Relaxed structures from a DFT study of Cl substituting for Al at the coincidence interface of RuAl(110) with Ti(0001)

They can include metastable forms and reference structures, such as a clean host or a free molecule. Learned potentials proposed many of the starting structures, and made any amorphous part.

A slab (Al59ClRu60Ti72, net moment 24.4 μB), relaxed in r2SCAN with the first 38 atoms held:
192
Lattice="8.9482 4.2182 0 -2.9827 12.6547 0 0 0 32.91" pbc="T T F"
Ti -0.05 1.439 13.501
Ti 7.728 8.187 13.545
Ti 4.975 8.47 13.54
Ti 6.72 10.925 13.5
Ti 3.974 11.203 13.536
Ti 5.659 13.474 13.548
Ti 2.778 13.701 13.467
Ti -0.127 13.909 13.457
Ti 6.041 5.853 13.583
Ti 3.259 6.085 13.623
Ti 0.498 6.358 13.594
Ti 2.273 8.807 13.621
Ti -0.477 9.043 13.622
Ti 1.592 3.727 13.684
Ti 1.17 11.446 13.688
Ti -1.696 11.624 13.747
Ti 4.458 3.516 13.753
Ti 4.365 16.001 13.763
Ru 5.856 7.551 15.637
Ru 5.816 11.782 15.647
Ru -0.094 3.385 15.675
Ru -0.136 7.584 15.672
Ru 2.866 7.565 15.673
Ru 2.815 11.728 15.696
Ru 5.859 3.344 15.783
Ru 2.894 3.369 15.753
Ru -0.166 11.747 15.761
Ru 5.826 15.987 15.783
Al 1.38 1.241 15.922
Al 1.354 13.876 15.913
Al 4.407 5.44 16.011
Al 7.379 5.45 15.969
Al 1.424 5.458 16.01
Al -1.681 9.682 16.003
Al 1.304 9.677 16.021
Al 4.324 9.673 15.977
Al 7.343 9.678 15.965
Al 4.301 13.88 15.953
Cl 7.474 4.995 4.587
Ti 7.649 6.689 6.41
Ti 5.97 4.279 6.457
Ti 2.009 7.122 6.542
Ti -0.79 7.371 6.517
Ti 6.497 9.213 6.541
Ti 3.678 9.467 6.521
Ti 0.882 9.704 6.529
Ti -1.937 9.952 6.539
Ti 5.347 11.805 6.507
Ti 2.499 12.05 6.52
Ti 1.373 14.642 6.538
Ti 5.854 16.701 6.463
Ti 1.562 2.24 6.56
Ti 3.193 4.554 6.579
Ti 0.367 4.776 6.582
Ti 4.787 6.91 6.59
Ti -0.311 12.287 6.568
Ti 4.185 14.346 6.564
Ti 0.066 1.471 8.706
Ti 6.221 5.91 8.71
Ti 6.717 10.836 8.749
Ti 3.887 11.09 8.741
Ti 4.572 3.601 8.806
Ti 1.75 3.818 8.831
Ti 3.362 6.154 8.82
Ti 0.561 6.399 8.791
Ti 7.861 8.22 8.778
Ti 5.05 8.517 8.804
Ti 2.245 8.729 8.788
Ti -0.568 8.981 8.776
Ti 1.068 11.303 8.787
Ti -1.769 11.558 8.811
Ti 5.579 13.418 8.767
Ti 2.732 13.656 8.769
Ti -0.073 13.901 8.774
Ti 4.38 16.008 8.771
Ti 1.451 2.196 11.229
Ti 7.58 6.618 11.198
Ti 4.801 6.868 11.246
Ti -0.791 7.402 11.226
Ti 6.483 9.267 11.245
Ti 3.677 9.513 11.232
Ti 5.324 11.847 11.191
Ti 2.501 12.056 11.229
Ti 4.215 14.406 11.232
Ti 1.35 14.641 11.221
Ti 5.977 4.266 11.293
Ti 3.151 4.505 11.329
Ti 0.346 4.782 11.292
Ti 2.006 7.141 11.267
Ti 0.89 9.741 11.265
Ti -1.91 9.953 11.256
Ti -0.301 12.255 11.274
Ti 5.824 16.693 11.276
Ru -0.113 1.238 17.969
Al 1.374 3.342 17.972
Al 4.359 3.337 17.995
Ru -0.125 5.447 17.99
Ru 2.872 5.448 18.009
Ru 5.862 5.453 17.994
Al -1.635 7.554 17.956
Al 1.362 7.557 17.961
Al 4.358 7.56 17.953
Al 7.342 7.562 17.951
Ru -0.148 9.663 18.011
Ru 2.851 9.664 18.002
Ru 5.839 9.665 17.982
Al -1.63 11.775 17.998
Al 1.354 11.771 17.977
Al 4.332 11.77 17.955
Ru -0.127 13.884 17.953
Ru 2.841 13.874 17.962
Ru 5.812 13.876 17.988
Al 4.347 15.992 18.007
Al 1.374 1.23 20.082
Ru -0.123 3.337 20.083
Ru 2.862 3.338 20.099
Ru 5.836 3.335 20.107
Al 1.362 5.446 20.11
Al 7.34 5.446 20.104
Al 4.355 5.45 20.105
Ru -0.13 7.553 20.077
Ru 2.856 7.557 20.077
Ru 5.844 7.557 20.075
Al -1.63 9.659 20.104
Al 1.363 9.663 20.114
Al 4.349 9.663 20.112
Al 7.327 9.665 20.11
Ru -0.135 11.771 20.1
Ru 2.85 11.773 20.087
Ru 5.83 11.772 20.078
Al 1.355 13.88 20.08
Al 4.334 13.883 20.101
Ru 5.839 15.992 20.107
Ru -0.106 1.217 22.196
Al 1.369 3.339 22.2
Al 4.359 3.338 22.239
Ru -0.128 5.447 22.22
Ru 2.856 5.447 22.211
Ru 5.824 5.434 22.202
Al -1.622 7.555 22.187
Al 1.363 7.555 22.189
Al 4.348 7.556 22.186
Al 7.33 7.553 22.183
Ru -0.13 9.663 22.212
Ru 2.855 9.663 22.221
Ru 5.838 9.664 22.223
Al -1.633 11.772 22.239
Al 1.358 11.771 22.201
Al 4.345 11.776 22.185
Ru -0.128 13.883 22.2
Ru 2.833 13.894 22.196
Ru 5.85 13.895 22.202
Al 4.346 15.992 22.224
Al 7.337 5.498 24.177
Al 4.338 13.831 24.178
Al 1.397 1.239 24.303
Ru -0.12 3.338 24.294
Ru 2.866 3.345 24.314
Al 1.369 5.444 24.319
Al 4.32 5.459 24.304
Ru -0.129 7.547 24.297
Ru 2.855 7.563 24.296
Ru 5.834 7.553 24.296
Al -1.594 9.652 24.305
Al 1.357 9.666 24.32
Al 4.348 9.664 24.324
Al 7.327 9.664 24.324
Ru -0.14 11.767 24.314
Ru 2.846 11.773 24.295
Ru 5.84 11.775 24.296
Al 1.33 13.872 24.303
Ru 5.889 3.34 24.494
Ru 5.786 15.99 24.494
Ru -0.246 1.107 26.293
Ru 5.972 5.327 26.29
Al 7.338 7.59 26.346
Al 4.337 11.738 26.346
Ru 2.973 14.004 26.293
Ru 5.702 14 26.29
Al 1.314 3.295 26.378
Ru 2.83 5.446 26.421
Ru -0.131 5.469 26.414
Al 4.383 7.497 26.38
Al -1.657 7.613 26.38
Al 1.363 7.555 26.377
Ru 2.858 9.641 26.414
Ru -0.105 9.664 26.421
Ru 5.838 9.664 26.42
Al 1.413 11.815 26.378
Ru -0.128 13.882 26.43
Al 4.234 3.348 26.481
Al -1.509 11.762 26.482

A slab (Al59ClRu60Ti72, net moment 25.4 μB), relaxed in r2SCAN with the first 38 atoms held:
192
Lattice="8.9482 4.2182 0 -2.9827 12.6547 0 0 0 32.91" pbc="T T F"
Ti -0.05 1.439 13.501
Ti 7.728 8.187 13.545
Ti 4.975 8.47 13.54
Ti 6.72 10.925 13.5
Ti 3.974 11.203 13.536
Ti 5.659 13.474 13.548
Ti 2.778 13.701 13.467
Ti -0.127 13.909 13.457
Ti 6.041 5.853 13.583
Ti 3.259 6.085 13.623
Ti 0.498 6.358 13.594
Ti 2.273 8.807 13.621
Ti -0.477 9.043 13.622
Ti 1.592 3.727 13.684
Ti 1.17 11.446 13.688
Ti -1.696 11.624 13.747
Ti 4.458 3.516 13.753
Ti 4.365 16.001 13.763
Ru 5.856 7.551 15.637
Ru 5.816 11.782 15.647
Ru -0.094 3.385 15.675
Ru -0.136 7.584 15.672
Ru 2.866 7.565 15.673
Ru 2.815 11.728 15.696
Ru 5.859 3.344 15.783
Ru 2.894 3.369 15.753
Ru -0.166 11.747 15.761
Ru 5.826 15.987 15.783
Al 1.38 1.241 15.922
Al 1.354 13.876 15.913
Al 4.407 5.44 16.011
Al 7.379 5.45 15.969
Al 1.424 5.458 16.01
Al -1.681 9.682 16.003
Al 1.304 9.677 16.021
Al 4.324 9.673 15.977
Al 7.343 9.678 15.965
Al 4.301 13.88 15.953
Ti 1.516 2.213 6.514
Ti 7.645 6.651 6.512
Ti 4.83 6.881 6.529
Ti 2.022 7.126 6.535
Ti -0.786 7.367 6.516
Ti 6.493 9.223 6.527
Ti 3.681 9.455 6.525
Ti 0.881 9.702 6.537
Ti -1.93 9.942 6.522
Ti 5.337 11.82 6.499
Ti 2.509 12.052 6.51
Ti -0.307 12.278 6.54
Ti 4.188 14.4 6.515
Ti 1.356 14.639 6.52
Ti 5.999 4.296 6.556
Ti 3.183 4.542 6.561
Ti 0.366 4.779 6.55
Ti 5.83 16.716 6.557
Ti 6.708 10.844 8.742
Ti 3.889 11.078 8.738
Ti 5.564 13.433 8.745
Ti 2.745 13.664 8.739
Ti 0.077 1.472 8.753
Ti 4.551 3.585 8.815
Ti 1.738 3.805 8.802
Ti 6.203 5.919 8.766
Ti 3.38 6.156 8.787
Ti 0.572 6.391 8.778
Ti 7.867 8.252 8.779
Ti 5.052 8.492 8.781
Ti 2.238 8.73 8.796
Ti -0.573 8.971 8.778
Ti 1.073 11.313 8.781
Ti -1.745 11.54 8.807
Ti -0.085 13.896 8.751
Ti 4.38 16 8.816
Ti 1.462 2.2 11.226
Ti 7.579 6.622 11.223
Ti 4.794 6.87 11.242
Ti -0.787 7.393 11.222
Ti 6.479 9.264 11.24
Ti 3.678 9.512 11.232
Ti 5.327 11.85 11.19
Ti 2.502 12.054 11.225
Ti 4.212 14.399 11.231
Ti 1.352 14.634 11.216
Ti 5.975 4.261 11.319
Ti 3.152 4.507 11.322
Ti 0.347 4.778 11.287
Ti 2.005 7.14 11.266
Ti 0.888 9.743 11.263
Ti -1.913 9.948 11.252
Ti -0.303 12.254 11.272
Ti 5.828 16.686 11.3
Ru -0.114 1.239 17.973
Al 1.373 3.343 17.972
Al 4.358 3.336 17.992
Ru -0.125 5.446 17.99
Ru 2.875 5.448 18.013
Ru 5.862 5.453 17.999
Al -1.635 7.554 17.955
Al 1.362 7.556 17.96
Al 4.359 7.559 17.954
Al 7.341 7.562 17.951
Ru -0.148 9.662 18.01
Ru 2.852 9.663 17.999
Ru 5.838 9.663 17.98
Al -1.631 11.775 17.994
Al 1.353 11.771 17.974
Al 4.332 11.769 17.953
Ru -0.13 13.884 17.955
Ru 2.839 13.874 17.962
Ru 5.812 13.876 17.987
Al 4.346 15.992 18.003
Al 1.361 1.23 20.097
Ru -0.128 3.336 20.084
Ru 2.859 3.338 20.094
Ru 5.835 3.337 20.102
Al 1.364 5.445 20.11
Al 4.365 5.448 20.123
Al 7.339 5.444 20.118
Ru -0.129 7.553 20.075
Ru 2.859 7.553 20.076
Ru 5.846 7.555 20.079
Al -1.629 9.661 20.101
Al 1.366 9.663 20.11
Al 4.348 9.662 20.109
Al 7.326 9.665 20.105
Ru -0.135 11.773 20.094
Ru 2.849 11.775 20.082
Ru 5.83 11.774 20.075
Al 1.352 13.882 20.079
Al 4.334 13.883 20.097
Ru 5.837 15.993 20.101
Ru -0.128 1.212 22.232
Al 1.362 3.334 22.19
Al 4.359 3.339 22.226
Ru -0.128 5.448 22.21
Ru 2.858 5.444 22.215
Ru 5.844 5.429 22.239
Al -1.622 7.554 22.182
Al 1.367 7.555 22.184
Al 4.35 7.551 22.186
Al 7.329 7.551 22.194
Ru -0.126 9.665 22.205
Ru 2.857 9.664 22.22
Ru 5.836 9.667 22.216
Al -1.637 11.774 22.224
Al 1.361 11.772 22.19
Al 4.344 11.776 22.181
Ru -0.136 13.883 22.201
Ru 2.831 13.893 22.189
Ru 5.851 13.892 22.194
Al 4.345 15.985 22.217
Al 4.336 13.826 24.164
Al 1.376 1.227 24.314
Ru -0.112 3.34 24.294
Ru 2.86 3.346 24.297
Al 1.367 5.448 24.31
Al 4.333 5.45 24.315
Al 7.342 5.481 24.323
Ru -0.128 7.545 24.288
Ru 2.853 7.562 24.292
Ru 5.828 7.552 24.296
Al -1.586 9.648 24.289
Al 1.358 9.664 24.319
Al 4.345 9.666 24.321
Al 7.325 9.664 24.309
Ru -0.135 11.768 24.294
Ru 2.843 11.777 24.293
Ru 5.839 11.779 24.294
Al 1.325 13.872 24.283
Ru 5.793 15.951 24.448
Ru 5.879 3.307 24.456
Al 7.338 7.593 26.323
Al 4.334 11.735 26.348
Ru 2.954 13.979 26.275
Ru 5.716 13.977 26.271
Ru -0.159 1.17 26.436
Al 1.319 3.322 26.381
Al 4.231 3.368 26.438
Ru 5.893 5.377 26.425
Ru -0.134 5.475 26.404
Ru 2.83 5.458 26.405
Al 4.385 7.515 26.382
Al -1.647 7.61 26.373
Al 1.358 7.564 26.373
Ru 2.853 9.644 26.412
Ru -0.12 9.673 26.414
Ru 5.843 9.672 26.41
Al -1.513 11.786 26.429
Al 1.397 11.809 26.374
Ru -0.121 13.895 26.406
Cl 7.34 4.366 28.016
